Relaxed structures from a DFT study of a free-standing (10-10) film of 12 cation layers cut from α (corundum, R-3c) Al2O3; indexed on a 4.8 × 4.8 × 13.0 Å cell, with 3 HCl taken up on each face per 62 Å² cell

They can include metastable forms, forms that only their symmetry keeps from distorting, and reference structures, such as a clean host or a free molecule. Many lattices were held, and may come from another functional. Learned potentials proposed many of the starting structures, and made any amorphous part.

A film (48 Al, 6 Cl, 6 H and 72 O atoms), relaxed in r2SCAN+rVV10:
132
Lattice="4.7496 0 0 0 12.9631 0 0 0 32.9" pbc="T T F"
Cl 3.012 9.624 6.991
Cl 1.624 2.981 7.061
Cl 3.136 5.85 7.054
H 4.404 2.983 8.002
H 0.416 9.566 7.977
H 0.461 5.528 8.058
O 3.986 3.228 8.848
Al 2.372 4.033 8.841
O 0.784 9.826 8.837
O 3.483 12.051 8.79
O 1.019 5.504 8.863
Al 2.474 10.527 8.892
Al 2.524 6.777 9
O 0.685 0.966 9.084
Al 2.24 0.264 9.25
O 4.071 7.567 9.153
O 3.131 5.374 10.09
Al 0.028 2.328 10.235
Al 0.024 8.872 10.216
O 1.517 11.821 10.19
Al 4.626 12.654 10.173
O 1.639 3.258 10.345
Al 0.016 6.297 10.311
O 1.516 7.582 10.278
O 3.279 1.108 10.369
O 3.139 9.749 10.382
O 0.739 1.117 11.58
O 3.835 3.255 11.628
Al 2.398 4.562 11.616
O 4.045 7.564 11.599
O 0.923 9.704 11.643
Al 2.366 1.961 11.706
O 0.756 5.41 11.735
Al 2.405 8.406 11.674
Al 2.337 11.029 11.657
O 3.977 11.886 11.733
O 1.66 3.263 12.913
O 3.094 9.724 12.913
Al 4.748 0.252 13.001
Al 0.003 4.079 13.004
O 3.309 5.403 13.004
Al 0.014 6.725 13.048
Al 4.739 10.559 13.011
O 1.434 11.881 13.018
O 1.662 7.559 13.142
O 3.102 1.09 13.152
O 0.734 5.402 14.274
O 4.013 11.881 14.268
O 0.92 1.082 14.397
Al 2.378 2.404 14.407
Al 2.386 6.239 14.389
O 3.833 7.56 14.408
Al 2.372 8.881 14.404
Al 2.368 12.727 14.388
O 4.027 3.246 14.502
O 0.723 9.723 14.501
O 3.103 1.084 15.657
O 1.647 7.563 15.655
Al 0.001 1.919 15.765
O 1.455 3.245 15.769
Al 0.001 4.56 15.759
Al 0.001 8.406 15.771
O 3.294 9.725 15.769
Al 4.748 11.046 15.756
O 3.104 5.401 15.874
O 1.646 11.884 15.874
O 4.02 3.245 17.027
O 0.729 9.725 17.027
Al 2.374 0.24 17.13
Al 2.374 4.086 17.142
O 0.92 5.402 17.132
Al 2.374 6.728 17.136
Al 2.377 10.563 17.145
O 3.831 11.884 17.133
O 0.729 1.083 17.246
O 4.022 7.563 17.244
O 3.097 5.401 18.4
O 1.652 11.887 18.4
O 3.292 1.087 18.493
Al 4.738 2.408 18.512
Al 4.747 6.243 18.494
O 1.456 7.565 18.504
Al 0.007 8.883 18.513
Al 0.003 12.729 18.497
O 1.641 3.245 18.627
O 3.112 9.729 18.633
O 4.022 7.558 19.749
O 0.713 1.088 19.759
Al 2.36 1.921 19.854
O 3.816 3.244 19.897
Al 2.372 4.567 19.898
Al 2.376 8.396 19.901
O 0.941 9.729 19.883
Al 2.386 11.051 19.89
O 0.715 5.384 19.988
O 4.031 11.886 19.988
Al 4.72 0.241 21.228
O 1.619 3.238 21.166
Al 0.009 6.686 21.195
O 3.148 9.725 21.169
Al 0.038 10.582 21.243
O 3.079 1.084 21.302
Al 4.727 4.086 21.285
O 3.29 5.393 21.274
O 1.636 7.53 21.321
O 1.453 11.906 21.258
O 3.846 7.539 22.533
O 3.986 11.862 22.519
O 0.859 1.065 22.623
Al 2.359 2.351 22.591
O 0.736 5.39 22.557
Al 2.347 6.32 22.666
Al 2.5 8.958 22.729
O 0.858 9.79 22.711
Al 2.352 12.74 22.685
O 3.994 3.274 22.811
O 3.053 1.081 23.748
Al 0.136 8.384 23.652
O 1.691 7.683 23.817
Al 4.6 1.871 23.901
O 1.356 3.144 24.039
Al 4.653 11.085 24.008
Al 0.003 4.615 24.061
O 3.139 5.42 24.053
O 3.643 9.56 24.112
O 1.593 11.784 24.064
H 1.914 3.12 24.843
H 2.721 5.665 24.899
H 1.961 12.046 24.924
Cl 3.988 2.799 25.847
Cl 0.751 5.668 25.84
Cl 4.115 11.988 25.909

A film (48 Al, 6 Cl, 6 H and 72 O atoms), relaxed in r2SCAN+rVV10:
132
Lattice="4.7496 0 0 0 12.9631 0 0 0 33" pbc="T T F"
Cl 3.013 9.619 7.001
Cl 1.623 2.98 7.069
Cl 3.136 5.848 7.063
H 4.404 2.983 8.009
H 0.415 9.563 7.986
H 0.46 5.527 8.067
Al 2.372 4.032 8.849
O 0.783 9.824 8.846
O 3.482 12.049 8.797
O 3.986 3.227 8.856
O 1.019 5.503 8.872
Al 2.474 10.524 8.901
Al 2.524 6.775 9.01
O 0.684 0.963 9.091
O 4.071 7.565 9.163
Al 2.239 0.261 9.258
O 3.131 5.372 10.099
Al 0.028 2.326 10.242
Al 0.023 8.87 10.225
O 1.517 11.819 10.198
Al 4.625 12.651 10.181
Al 0.016 6.295 10.32
O 1.516 7.581 10.287
O 3.279 1.106 10.376
O 1.639 3.256 10.352
O 3.138 9.747 10.391
O 0.739 1.115 11.587
O 3.834 3.253 11.634
Al 2.397 4.559 11.624
O 4.045 7.562 11.608
Al 2.366 1.959 11.713
O 0.756 5.408 11.743
Al 2.404 8.404 11.683
O 0.923 9.703 11.652
Al 2.336 11.027 11.666
O 3.977 11.884 11.741
O 1.66 3.261 12.919
O 3.094 9.722 12.922
Al 4.748 0.25 13.008
Al 0.002 4.077 13.011
O 3.308 5.401 13.012
Al 4.738 10.557 13.02
O 1.433 11.879 13.027
Al 0.014 6.724 13.056
O 3.102 1.087 13.159
O 1.661 7.557 13.151
O 0.734 5.4 14.281
O 4.011 11.879 14.277
O 0.919 1.079 14.403
Al 2.378 2.402 14.413
Al 2.385 6.237 14.395
O 3.832 7.559 14.418
Al 2.371 8.879 14.413
Al 2.368 12.725 14.398
O 4.027 3.244 14.506
O 0.722 9.722 14.511
O 3.102 1.081 15.665
O 1.646 7.562 15.663
Al 0 1.917 15.77
O 1.456 3.244 15.772
Al 0.002 4.558 15.766
Al 0 8.405 15.78
O 3.293 9.724 15.778
Al 4.746 11.046 15.765
O 3.104 5.4 15.881
O 1.644 11.883 15.884
O 4.022 3.242 17.027
O 0.728 9.725 17.038
Al 2.374 0.242 17.142
Al 2.375 4.08 17.148
O 0.92 5.402 17.139
Al 2.375 6.721 17.139
O 3.828 11.88 17.143
Al 2.375 10.566 17.152
O 0.727 1.078 17.25
O 4.02 7.563 17.255
O 3.1 5.403 18.406
O 1.649 11.88 18.412
O 3.293 1.081 18.505
Al 4.746 2.4 18.51
Al 4.748 6.243 18.504
O 1.457 7.565 18.505
Al 0.006 8.884 18.521
Al 4.749 12.723 18.51
O 1.642 3.242 18.621
O 3.106 9.724 18.641
O 0.723 1.075 19.762
O 4.03 7.562 19.763
Al 2.368 1.919 19.884
O 3.823 3.248 19.876
Al 2.377 4.561 19.9
Al 2.385 8.398 19.872
O 0.929 9.721 19.909
Al 2.377 11.053 19.907
O 0.727 5.401 19.999
O 4.032 11.872 20.001
O 1.626 3.232 21.133
Al 4.74 0.236 21.235
Al 4.742 4.079 21.236
Al 0.022 6.708 21.231
O 3.12 9.723 21.18
O 3.096 1.065 21.318
O 3.304 5.41 21.278
O 1.652 7.568 21.326
Al 0.016 10.567 21.273
O 1.456 11.871 21.293
O 4.003 11.863 22.526
O 0.896 1.045 22.613
O 0.77 5.394 22.557
O 3.86 7.565 22.571
Al 2.372 8.842 22.612
Al 2.323 2.41 22.675
O 3.934 3.288 22.713
Al 2.396 6.27 22.703
Al 2.399 12.797 22.679
O 0.756 9.747 22.866
O 3.136 1.103 23.794
O 1.702 7.601 23.799
Al 4.675 1.933 23.872
O 1.304 3.162 23.937
Al 0.011 4.425 23.929
Al 0.068 8.214 23.93
Al 4.743 11.106 23.964
O 3.292 5.471 24.116
O 3.449 9.635 24.055
O 1.641 11.853 24.076
H 3.153 5.947 24.948
H 2.991 9.6 24.909
H 1.934 12.211 24.926
Cl 4.102 3.181 25.803
Cl 4.431 7.683 25.999
Cl 4.202 11.699 25.977

A film (48 Al, 6 Cl, 6 H and 72 O atoms), relaxed in r2SCAN+rVV10:
132
Lattice="4.7496 0 0 0 12.9631 0 0 0 33" pbc="T T F"
Cl 3.013 9.617 7.011
Cl 1.622 2.976 7.081
Cl 3.136 5.842 7.075
H 4.403 2.98 8.021
H 0.411 9.562 7.996
H 0.459 5.523 8.079
O 3.481 12.046 8.806
O 3.985 3.224 8.867
Al 2.372 4.028 8.86
O 1.018 5.499 8.884
O 0.782 9.819 8.855
Al 2.472 10.521 8.911
Al 2.523 6.771 9.021
O 0.683 0.961 9.101
O 4.07 7.561 9.175
Al 2.239 0.259 9.267
O 3.13 5.369 10.112
Al 0.022 8.866 10.235
O 1.515 11.816 10.206
Al 4.624 12.648 10.189
Al 0.028 2.324 10.253
Al 0.015 6.292 10.332
O 1.515 7.577 10.299
O 3.278 1.104 10.386
O 1.638 3.253 10.364
O 3.137 9.743 10.401
O 0.738 1.113 11.597
O 3.834 3.251 11.647
Al 2.397 4.557 11.637
O 4.044 7.559 11.621
Al 2.366 1.957 11.724
Al 2.404 8.401 11.694
O 0.922 9.699 11.662
Al 2.335 11.023 11.674
O 3.976 11.881 11.749
O 0.755 5.405 11.756
O 1.659 3.259 12.931
O 3.093 9.719 12.931
Al 4.747 0.247 13.016
Al 0.001 4.075 13.024
O 3.308 5.398 13.025
Al 4.738 10.555 13.028
O 1.432 11.876 13.033
Al 0.013 6.721 13.069
O 3.101 1.085 13.168
O 1.661 7.554 13.164
O 0.733 5.398 14.296
O 4.01 11.877 14.282
O 0.917 1.079 14.411
Al 2.376 2.4 14.424
Al 2.385 6.234 14.41
O 3.832 7.554 14.431
Al 2.37 8.876 14.422
Al 2.366 12.723 14.403
O 4.025 3.243 14.519
O 0.722 9.717 14.518
O 3.099 1.08 15.672
O 1.646 7.559 15.679
Al 4.747 1.915 15.777
O 1.453 3.243 15.786
Al 0.001 4.557 15.782
Al 4.749 8.402 15.793
O 3.293 9.719 15.783
Al 4.746 11.042 15.768
O 3.103 5.399 15.896
O 1.643 11.879 15.886
O 4.018 3.241 17.041
O 0.727 9.72 17.044
Al 2.371 0.239 17.146
O 3.827 11.88 17.14
Al 2.372 4.079 17.161
O 0.919 5.401 17.157
Al 2.375 6.721 17.158
Al 2.374 10.561 17.154
O 0.724 1.077 17.252
O 4.024 7.559 17.275
O 3.101 5.401 18.421
O 1.648 11.878 18.407
O 3.286 1.083 18.51
Al 4.737 2.396 18.523
Al 4.748 6.245 18.525
O 1.46 7.559 18.535
Al 0.007 8.888 18.534
Al 0 12.72 18.5
O 1.633 3.245 18.646
O 3.106 9.718 18.633
O 0.714 1.076 19.755
O 4.034 7.562 19.795
Al 2.361 1.907 19.901
O 3.808 3.247 19.895
Al 2.366 4.558 19.902
Al 2.386 8.402 19.905
O 0.936 9.713 19.912
Al 2.379 11.047 19.9
O 0.73 5.41 20.021
O 4.028 11.869 19.984
O 3.142 9.719 21.141
Al 4.708 0.201 21.198
O 1.601 3.246 21.177
O 3.091 1.065 21.33
Al 4.714 4.09 21.257
O 3.31 5.412 21.271
Al 0.035 6.725 21.261
Al 0.033 10.563 21.301
O 1.445 11.87 21.272
O 1.677 7.564 21.41
O 0.889 1.048 22.524
O 3.975 11.888 22.531
O 0.779 5.388 22.559
Al 2.439 8.969 22.647
Al 2.258 2.436 22.712
O 3.892 3.302 22.738
Al 2.425 6.249 22.665
O 3.871 7.523 22.664
Al 2.349 12.773 22.693
O 0.796 9.729 22.778
Al 4.616 1.872 23.67
O 3.056 1.171 23.818
O 1.648 7.557 23.858
Al 0.014 8.494 23.915
Al 0.098 4.566 24.014
O 3.408 9.684 23.965
O 1.122 3.049 24.101
O 3.191 5.353 24.091
Al 4.565 11.118 24.085
O 1.481 11.895 24.065
H 1.934 7.584 24.789
H 2.681 5.317 24.924
H 1.941 11.997 24.92
Cl 0.736 5.354 25.945
Cl 3.927 12.119 25.903
Cl 0.529 8.958 25.989
